Relaxed surfaces of BTiIn (P-6m2)

Miller indices refer to the conventional cell with roughly a = 3.1 Å, c = 10.6 Å. A slab's termination, or an adsorbate's site, needn't be the most stable one. Unless it was free, the lattice is the bulk crystal's, which may come from another functional.

A (0001) slab with CO added as an adsorbate (B6CIn6OTi6), relaxed in r2SCAN with the first 12 atoms held:
20
Lattice="0 5.3897 0 -4.6676 2.6949 0 0 0 22.4855" pbc="T T F"
In -3.112 1.797 6.068
In 0 1.797 6.068
In -1.556 4.491 6.068
Ti 0 0 8.471
Ti -1.556 2.695 8.471
Ti -3.112 5.39 8.471
B -1.556 0.898 9.993
B -3.112 1.797 9.993
B 0 1.797 9.993
B -3.112 3.593 9.993
B 0 3.593 9.993
B -1.556 4.491 9.993
Ti 0 0 11.516
Ti -1.556 2.695 11.516
Ti -3.111 5.39 11.516
In 0 1.796 13.912
In -1.555 4.491 13.915
In -3.112 7.186 13.915
C 0 2.224 17.741
O 0 3.205 18.295
